Relaxed structures: amorphous Sn80Ge14Zn6 oxide

A learned potential made each cell by melting and quenching, and DFT then relaxed it at 0 K.

A cell of the glass, with its volume free (Ge5O66Sn27Zn2), relaxed in r2SCAN+rVV10:
100
Lattice="10.8141 0 0 0 10.8141 0 0 0 10.8141" pbc="T T T"
Sn 3.482 5.66 0.091
Sn 3.759 2.454 0.496
O 10.695 8.885 0.589
O 2.079 1.016 0.756
O 5.583 1.474 0.77
O 4.869 4.206 0.753
O 1.774 6.781 0.791
O 10.109 0.883 1.269
Sn 9.527 7.252 1.371
O 0.574 3.842 1.488
Ge 9.672 3.868 1.453
O 7.898 10.365 1.493
Sn 5.902 10.568 1.842
O 9.007 5.382 2.141
O 3.718 6.144 2.088
Sn 0.982 0.071 2.212
O 3.263 3.163 2.434
O 2.305 9.385 2.481
O 8.662 2.915 2.586
O 6.38 5.747 2.749
Sn 2.09 7.264 2.704
O 8.284 7.936 2.734
Sn 4.751 4.552 2.839
O 5.366 8.868 2.848
Sn 8.87 0.862 2.927
O 0.067 7.514 2.911
O 4.399 0.579 3.111
Sn 1.44 3.469 3.263
O 10.146 10.109 3.286
O 6.974 0.59 3.443
O 0.867 1.567 3.439
O 6.131 3.271 3.729
Sn 7.833 4.472 3.782
O 1.679 5.594 3.846
Sn 6.544 7.517 3.777
Sn 3.747 9.725 4.041
O 10.508 4.219 4.218
O 3.293 7.777 4.233
Sn 9.617 8.489 4.328
Sn 5.696 1.425 4.691
O 9.231 1.473 4.839
O 4.138 4.944 4.814
O 7.448 6.097 4.934
O 7.683 8.915 4.953
O 1.996 3.173 5.16
Ge 0.469 5.812 5.193
O 2.223 10.229 5.239
O 9.841 6.788 5.312
O 5.165 10.3 5.405
O 5.431 7.587 5.577
O 8.495 3.995 5.719
O 4.213 2.076 5.777
Sn 10.296 3.083 5.878
Sn 3.63 6.729 5.95
O 1.55 7.119 6.011
O 10.386 9.496 6.002
Ge 3.499 3.663 6.075
Zn 2.222 1.22 6.243
O 6.934 1.304 6.278
Sn 9.298 0.423 6.54
Sn 6.387 9.18 6.54
O 0.488 4.733 6.643
O 0.247 1.459 6.714
O 6.138 4.11 6.704
Sn 1.497 9.049 6.764
Sn 7.582 5.553 6.867
O 3.393 5.144 7.163
Ge 7.023 2.723 7.426
O 3.402 8.209 7.426
O 8.195 9.869 7.496
O 8.817 2.199 7.604
O 2.618 2.826 7.556
O 7.151 7.47 7.553
O 2.116 10.672 7.76
O 9.411 6.208 7.957
Sn 8.946 8.131 8.284
O 5.52 9.866 8.253
Sn 1.768 4.404 8.381
O 0.161 8.51 8.385
O 7.833 4.448 8.577
O 5.962 2.326 8.734
O 10.747 3.822 8.983
O 2.013 6.237 9.155
Ge 9.389 4.931 9.338
Sn 4.293 8.649 9.305
Zn 9.546 2.097 9.446
O 10.677 0.431 9.537
Sn 1.915 0.326 9.652
Sn 5.908 0.631 9.664
O 3.761 1.181 9.68
O 7.962 0.72 9.799
O 4.715 6.89 9.997
Sn 0.964 7.688 10.036
O 2.446 9.156 10.032
O 2.679 3.913 10.226
O 8.476 8.499 10.174
O 10.074 6.264 10.487
O 8.961 3.662 10.689
O 5.322 9.784 10.788
Sn 9.208 10.321 10.772

A cell of the glass, with its volume free (Ge5O66Sn27Zn2), relaxed in r2SCAN+rVV10:
100
Lattice="11.1188 0 0 0 11.1188 0 0 0 11.1188" pbc="T T T"
O 7.565 8.166 0.021
Sn 0.842 7.253 0.122
O 7.896 0.005 0.205
O 5.279 1.639 0.16
O 2.901 3.548 0.353
O 2.163 8.73 0.448
Sn 6.356 3.215 0.489
O 5.437 9.529 0.706
Sn 3.415 1.661 0.813
O 7.794 5.825 0.795
O 1.989 5.825 0.949
O 10.179 6.692 0.934
O 1.315 1.767 1.033
O 0.038 10.443 1.064
Sn 1.048 3.895 1.25
Ge 8.638 7.467 1.408
O 9.989 4.052 1.747
O 5.562 7.07 1.775
Sn 8.295 0.132 2.118
Ge 0.418 0.654 2.077
O 8.847 9.069 2.185
O 9.963 1.396 2.323
O 7.506 2.046 2.346
O 5.7 3.899 2.25
Sn 5.227 8.985 2.619
O 3.884 1.882 2.778
O 3.527 9.868 2.778
Sn 6.28 5.623 3.01
O 6.674 10.344 3.016
O 1.351 3.604 3.145
O 8.05 6.868 3.09
Sn 9.093 3.141 3.255
O 1.433 0.552 3.489
Zn 5.723 2.236 3.453
O 7.717 4.502 3.989
O 8.986 10.821 4.026
Sn 7.996 9.026 4.142
Sn 2.412 2.332 4.198
O 0.777 9.033 4.184
O 6.136 8.187 4.257
O 10.302 4.583 4.4
Sn 2.449 10.07 4.434
O 5.008 5.697 4.472
Sn 8.892 5.969 4.867
O 9.5 7.903 4.933
O 6.593 1.802 5.137
O 9.276 2.312 5.084
O 3.364 0.774 5.203
O 3.626 8.615 5.298
O 3.415 3.568 5.417
O 0.939 2.151 5.632
Sn 8.524 0.587 5.79
Sn 5.303 7.111 5.791
Sn 11.061 8.874 5.963
O 7.5 9.901 5.966
Sn 10.671 3.535 6.145
O 7.298 6.474 6.145
O 1.625 10.189 6.486
O 10.163 10.72 6.507
O 9.612 5.353 6.735
Ge 6.446 2.38 6.811
O 1.3 7.55 6.829
O 3.741 6.442 6.932
Ge 3.69 1.058 6.953
Sn 2.96 4.621 6.964
O 0.948 4.783 7.079
Sn 3.076 8.579 7.213
O 4.463 10.654 7.228
Sn 0.554 0.825 7.312
O 7.283 3.786 7.304
O 4.817 2.348 7.398
O 5.315 8.327 7.375
O 7.308 0.921 7.459
O 10.287 2.26 7.608
O 10.038 8.027 7.571
Sn 6.35 10.045 7.629
Sn 7.917 5.551 7.896
O 2.338 1.447 7.961
Sn 0.069 6.402 8.055
O 3.424 4.247 8.792
Zn 9.769 9.497 8.845
O 6.64 6.473 8.97
O 2.622 9.245 9.01
O 7.885 9.719 8.971
O 0.027 10.994 9.033
O 9.498 5.753 9.236
O 1.489 6.405 9.508
O 5.54 10.035 9.536
O 10.952 8.618 10.188
Sn 3.249 5.281 10.424
O 4.257 7.196 10.373
O 7.967 3.442 10.547
Sn 3.903 9.24 10.548
Sn 1.096 10.215 10.488
O 0.154 4.221 10.636
Ge 7 9.834 10.589
O 5.258 4.809 10.887
Sn 6.15 6.61 10.858
O 2.942 11.107 10.894
Sn 9.408 4.731 11.032

A cell of the glass, with its volume free (Ge4O66Sn28Zn2), relaxed in r2SCAN+rVV10:
100
Lattice="10.8009 0 0 0 10.8009 0 0 0 10.8009" pbc="T T T"
O 7.321 6.159 0.044
Sn 5.696 5.007 0.145
Sn 0.929 7.573 0.279
O 1.316 5.645 0.472
Ge 9.402 9.991 0.525
O 3.556 10.77 0.623
Sn 10.78 4.126 0.697
O 8.07 0.538 0.78
O 2.576 8.434 1.018
O 8.094 8.854 1.058
O 1.315 1.228 1.184
O 6.767 3.268 1.209
O 9.666 2.536 1.301
Sn 8.464 6.923 1.486
Sn 6.475 10.217 1.556
O 5.078 8.708 1.667
O 9.469 5.217 1.904
O 10.491 7.653 2.012
O 5.374 1.06 2.115
O 10.132 10.328 2.147
O 5.232 4.814 2.232
Sn 3.028 0.977 2.266
Ge 5.541 2.813 2.448
O 0.965 4.15 2.616
O 3.677 2.848 2.67
Sn 10.358 1.377 2.808
O 2.662 6.525 2.791
Sn 3.412 8.364 2.926
O 7.064 6.956 3.018
Sn 2.872 4.673 3.296
O 6.898 9.714 3.464
Ge 10.753 8.174 3.637
O 3.416 10.382 3.633
O 1.365 1.208 3.785
Sn 10.159 4.869 3.87
O 1.498 8.911 3.933
O 8.581 0.993 3.979
Sn 6.319 5.193 3.974
O 6.191 3.056 4.06
O 10.145 2.878 4.228
O 8.197 4.628 4.168
Ge 6.383 8.176 4.336
O 4.653 7.935 4.382
O 9.266 8.566 4.387
O 0.27 6.632 4.477
O 4.409 5.027 4.679
Zn 8.069 2.718 4.769
O 2.095 4.076 5.105
Sn 8.363 10.183 5.082
Sn 1.801 10.54 5.135
O 6.598 6.579 5.431
Zn 0.807 2.669 5.473
O 6.897 9.01 5.834
O 10.659 10.62 5.755
O 10.126 5.005 5.977
Sn 3.519 4.652 6.448
O 3.278 9.917 6.406
O 2.073 1.453 6.47
O 2.373 6.508 6.553
Sn 0.296 6.687 6.63
O 7.777 3.125 6.727
O 4.543 2.712 6.919
O 1.056 8.696 7.075
O 8.455 10.667 7.088
O 10.585 2.734 7.261
Sn 6.157 6.867 7.339
O 9.574 8.018 7.324
Sn 3.791 0.812 7.364
O 5.724 0.536 7.663
Sn 9.26 4.194 7.676
O 4.943 5.321 7.659
Sn 2.875 8.179 7.662
Sn 10.293 9.982 7.685
Sn 6.29 2.612 7.936
O 7.787 5.675 7.907
O 2.345 4.199 8.027
O 4.788 8.16 7.98
Sn 1.321 2.448 8.432
O 10.452 5.754 8.381
O 7.183 8.143 8.594
Sn 7.147 10.213 8.669
O 0.522 0.543 8.848
Sn 8.826 7.028 8.928
O 2.965 1.434 9.084
O 7.56 1.413 9.091
O 3.004 9.523 9.237
O 1.996 7.062 9.265
O 6.572 3.713 9.548
O 9.037 9.844 9.497
O 9.343 3.749 9.822
Sn 2.691 5.184 9.818
O 1.288 3.4 10.182
O 5.935 9.917 10.311
Sn 1.879 0.071 10.36
O 4.43 6.602 10.403
O 9.768 7.131 10.61
Sn 4.313 8.645 10.571
Sn 8.043 2.466 10.718
O 4.005 4.004 10.658
O 0.351 9.483 10.698

A cell of the glass, with its volume free (Ge5O66Sn27Zn2), relaxed in r2SCAN+rVV10:
100
Lattice="10.7095 0 0 0 10.7095 0 0 0 10.7095" pbc="T T T"
O 10.462 3.918 0.124
O 9.346 1.512 0.24
Ge 9.238 5.192 0.466
O 1.474 2.286 0.65
O 4.479 4.754 0.732
O 4.098 7.478 0.707
Sn 0.619 8.308 0.65
O 6.739 1.707 0.97
Sn 5.087 2.883 0.975
O 8.091 6.411 1.127
Sn 8.219 8.5 1.143
Sn 2.591 0.696 1.202
Sn 2.864 5.761 1.319
Sn 6.079 5.964 1.38
O 5.163 10.193 1.496
Sn 10.391 2.559 1.718
O 1.647 7.178 1.967
Ge 6.593 0.299 2.107
O 6.399 7.866 2.077
O 9.992 8.122 2.135
O 8.099 10.203 2.125
O 9.362 4.385 2.203
O 3.727 2.13 2.29
O 6.39 4.106 2.262
O 2.646 9.739 2.291
Sn 4.459 8.569 2.441
O 0.594 0.892 2.575
O 2.15 4.432 2.554
O 4.523 6.366 2.915
O 9.127 2.104 3.391
O 6.226 1.164 3.531
Sn 7.939 3.856 3.62
Zn 0.284 7.155 3.582
Sn 2.793 3.062 3.845
O 0.77 2.897 4.139
Zn 2.65 10.26 4.242
Ge 10.547 1.115 4.252
O 4.333 9.297 4.31
O 7.171 5.612 4.37
O 3.573 1.421 4.767
Sn 5.196 5.843 4.769
O 9.579 10.432 4.789
O 9.467 7.45 4.886
O 1.31 8.382 4.942
O 4.022 4.233 5.006
O 1.138 5.738 5.023
O 6.801 3.064 5.14
O 1.261 0.372 5.249
Sn 5.516 1.354 5.357
O 9.112 4.227 5.436
O 6.157 7.568 5.412
O 3.656 6.971 5.466
Sn 0.342 4.13 5.9
Sn 7.959 6.888 5.987
Sn 10.299 9.012 5.99
Ge 1.939 7.042 6.094
O 10.25 2.026 6.201
Sn 4.637 8.622 6.244
O 7.373 0.786 6.267
Sn 8.309 2.508 6.383
O 2.03 3.082 6.4
O 5.212 10.476 6.614
O 8.467 8.772 6.946
Sn 1.31 1.237 7.027
O 4.876 2.45 7.014
Sn 3.673 4.165 7.1
O 0.376 7.349 7.129
O 5.372 5.233 7.189
O 2.816 8.563 7.182
O 2.454 5.827 7.444
O 8.1 5.943 7.677
Sn 7.151 10.078 7.769
O 5.857 8.392 7.922
O 0.565 10.055 7.858
O 2.854 0.46 8.027
O 0.256 4.458 8.05
O 7.838 3.181 8.134
O 8.66 0.566 8.609
Sn 4.461 1.512 8.734
Sn 6.748 4.901 8.698
Ge 2.339 9.459 8.699
O 0.519 1.821 8.79
O 3.147 3.205 8.815
Sn 0.826 6.278 8.78
O 6.223 0.642 9.054
O 1.631 7.979 9.583
O 3.882 9.56 9.59
Sn 10.31 0.206 9.662
O 5.772 3.152 9.675
Sn 1.334 3.434 9.677
Sn 7.65 2.038 9.832
Sn 5.319 8.236 9.875
O 6.014 6.305 9.997
O 2.013 5.298 10.209
O 7.098 8.999 10.225
O 7.912 4.276 10.369
O 10.241 6.513 10.372
O 9.73 9.192 10.477
O 1.419 10.289 10.534
O 3.98 1.445 10.655

A cell of the glass, with its volume free (Ge5O66Sn27Zn2), relaxed in r2SCAN+rVV10:
100
Lattice="10.8406 0 0 0 10.8406 0 0 0 10.8406" pbc="T T T"
Sn 10.363 1.048 0.076
O 9.772 3.191 0.161
O 4.503 4.335 0.206
O 3.272 7.901 0.503
O 5.332 9.774 0.481
O 7.236 3.741 0.584
Sn 6.872 8.288 0.61
O 8.529 0.993 0.904
O 10.609 5.711 0.869
Sn 2.432 1.579 0.962
Sn 8.533 5.2 1.153
O 2.496 10.315 1.348
O 8.225 7.141 1.625
O 0.575 8.482 1.566
O 1.497 3.418 1.725
Sn 5.478 3.486 1.656
O 0.543 0.935 1.859
Ge 0.469 6.768 2.108
Sn 4.138 9.056 2.073
O 3.892 2.123 2.212
O 5.404 7.524 2.24
O 2.054 6.102 2.253
O 7.461 9.416 2.316
O 6.736 4.943 2.575
Zn 10.581 2.793 2.779
O 9.288 4.393 2.831
Sn 7.934 0.456 2.857
O 6.426 2.154 3.012
O 4.243 4.665 2.961
Sn 1.043 9.985 3.105
O 4.939 10.483 3.212
Sn 2.33 4.454 3.374
Sn 8.584 8.053 3.402
O 2.675 8.675 3.399
O 9.794 9.986 3.432
O 9.032 1.949 3.534
O 10.254 6.944 3.458
Sn 5.47 6.081 3.771
Sn 7.773 3.554 3.888
O 2.081 0.656 4.128
Sn 4.06 1.162 4.062
O 0.824 3.406 4.391
O 7.133 6.947 4.472
O 1.624 5.783 4.788
O 7.642 10.744 4.781
O 0.775 9.006 4.927
O 3.453 2.993 4.985
O 6.153 4.325 4.988
O 4.213 6.829 5.093
Sn 2.426 7.663 5.153
O 8.902 8.244 5.397
Zn 1.166 1.746 5.572
Sn 9.887 9.881 5.647
O 10.313 0.91 5.848
O 8.461 3.44 5.785
O 4.72 0.569 5.931
Sn 0.401 4.688 6.01
O 9.712 5.76 6.499
Sn 7.378 7.454 6.463
Sn 6.599 10.724 6.469
O 6.037 8.845 6.642
O 2.763 9.238 6.606
Ge 3.403 3.241 6.779
Sn 6.689 3.816 6.862
O 1.5 7.055 7
O 7.107 1.734 7.13
Sn 9.192 2.015 7.131
O 0.088 3.007 7.051
O 2.539 1.698 7.19
O 2.243 4.543 7.156
O 8.483 10.353 7.244
O 7.103 5.719 7.408
O 10.819 9.495 7.535
Sn 3.529 0.002 7.56
O 4.875 3.472 7.633
Ge 1.503 8.663 7.847
O 8.694 7.673 8.08
Sn 9.051 5.643 8.389
O 8.216 3.579 8.455
Ge 1.933 5.94 8.525
O 5.284 10.712 8.483
O 3.577 6.628 8.617
O 0.214 5.131 8.842
Sn 9.23 9.443 8.891
O 2.386 9.843 8.974
O 9.249 1.184 9.126
O 1.074 7.653 9.343
Ge 5.167 0.298 10.212
Sn 7.922 2.408 10.179
O 2.291 5.174 10.162
O 8.459 5.908 10.18
O 7.804 9.509 10.196
O 3.586 1.028 10.253
O 1.178 2.121 10.284
O 5.954 6.985 10.333
O 10.742 10.015 10.275
Sn 4.172 6.209 10.487
O 6.135 1.673 10.571
Sn 0.678 4.17 10.683
Sn 1.678 8.987 10.754

A cell of the glass, with its volume free (Ge5O66Sn27Zn2), relaxed in r2SCAN+rVV10:
100
Lattice="11.0095 0 0 0 11.0095 0 0 0 11.0095" pbc="T T T"
Sn 4.144 5.063 0.127
O 4.707 6.996 0.099
O 6.436 0.703 0.373
O 9.623 8.354 0.605
O 2.356 5.663 0.88
O 7.284 3.165 1.009
O 0.378 10.859 0.963
O 6.868 8.238 1.053
O 4.754 9.672 1.367
O 3.631 1.262 1.505
Sn 5.481 2.301 1.495
Ge 8.324 7.427 1.538
O 2.083 8.848 1.512
Zn 8.861 4.154 1.697
O 10.96 4.21 1.761
Sn 0.048 9.037 1.806
O 9.229 1.611 1.898
O 4.719 4.154 1.899
Zn 5.246 7.783 1.868
O 8.758 5.923 2.382
Sn 2.285 6.968 2.424
Sn 3.239 10.372 2.453
Sn 10.992 0.952 2.701
O 0.275 7.252 2.758
O 4.249 6.598 2.906
O 6.124 1.613 3.184
O 8.57 8.141 3.291
O 10.254 10.113 3.291
O 1.709 0.15 3.413
O 1.159 2.494 3.417
Ge 0.706 4.177 3.353
O 2.166 5.148 3.436
Sn 8.107 1.708 3.647
O 8.286 3.687 3.661
Sn 4.139 4.721 3.8
O 2.615 8.371 3.944
Sn 9.738 6.562 4.035
O 3.811 2.833 4.222
O 7.529 10.832 4.156
O 4.087 10.923 4.188
O 9.976 1.46 4.456
O 10.739 4.932 4.551
Sn 2.531 1.439 4.91
O 5.796 5 4.924
Sn 8.85 9.548 4.854
Sn 5.677 0.766 5.095
O 7.097 2.146 5.501
Sn 7.679 4.072 5.549
O 8.438 5.94 5.54
Ge 3.089 7.745 5.503
O 10.126 7.992 5.477
O 3.302 5.915 5.642
O 4.834 7.924 5.809
O 1.267 0.246 6.13
O 1.395 2.818 6.138
O 7.58 8.521 6.237
O 4.048 1.39 6.302
Sn 10.613 1.495 6.358
O 9.842 10.505 6.457
O 9.345 3.208 6.58
O 6.324 10.765 6.636
Sn 5.079 5.796 6.677
O 1.915 8.144 6.706
Sn 8.867 7.227 7.066
Sn 0.546 9.488 7.154
O 6.678 4.577 7.289
Sn 5.753 9.04 7.303
O 4.095 4.252 7.728
O 3.944 9.932 7.651
Sn 2.228 3.526 7.828
Ge 4.122 0.622 7.96
O 5.551 7.149 8.105
O 10.442 8.026 8.125
O 10.611 1.777 8.357
O 9.231 5.626 8.353
O 5.552 1.507 8.462
Sn 9.607 3.655 8.531
O 2.723 1.695 8.571
O 0.612 4.3 8.658
Sn 5.902 3.399 8.784
O 8.006 7.835 8.885
O 0.962 10.205 8.965
O 7.8 2.804 9.164
O 5.963 9.249 9.633
Sn 9.682 7.074 9.834
O 5.766 5.089 9.873
Sn 0.042 0.557 9.98
Sn 6.429 7.164 10.031
O 3.929 0.082 10.059
O 2.66 3.946 10.133
O 9.143 0.257 10.261
Sn 3.053 1.829 10.618
O 9.83 3.49 10.571
O 4.812 2.873 10.651
O 0.201 6.298 10.693
Ge 5.37 10.381 10.822
Sn 8.241 1.823 10.922
O 1.093 2.059 10.903
Sn 0.74 4.414 10.865
O 8.112 6.321 10.994
